Relaxed structures from a DFT study of the gas-phase abstraction GeCl4 + CH3 → GeCl3 + CH3Cl

They can include metastable forms and fragments. Learned potentials proposed many of the starting structures.

A free molecule (3 Cl and 1 Ge atoms, doublet), relaxed in ωB97X-D3(BJ):
4
pbc="F F F"
Cl -1.946 -0.51 -0.074
Ge 0.124 -0.193 -0.515
Cl 0.528 1.904 -0.377
Cl 1.294 -1.201 0.966
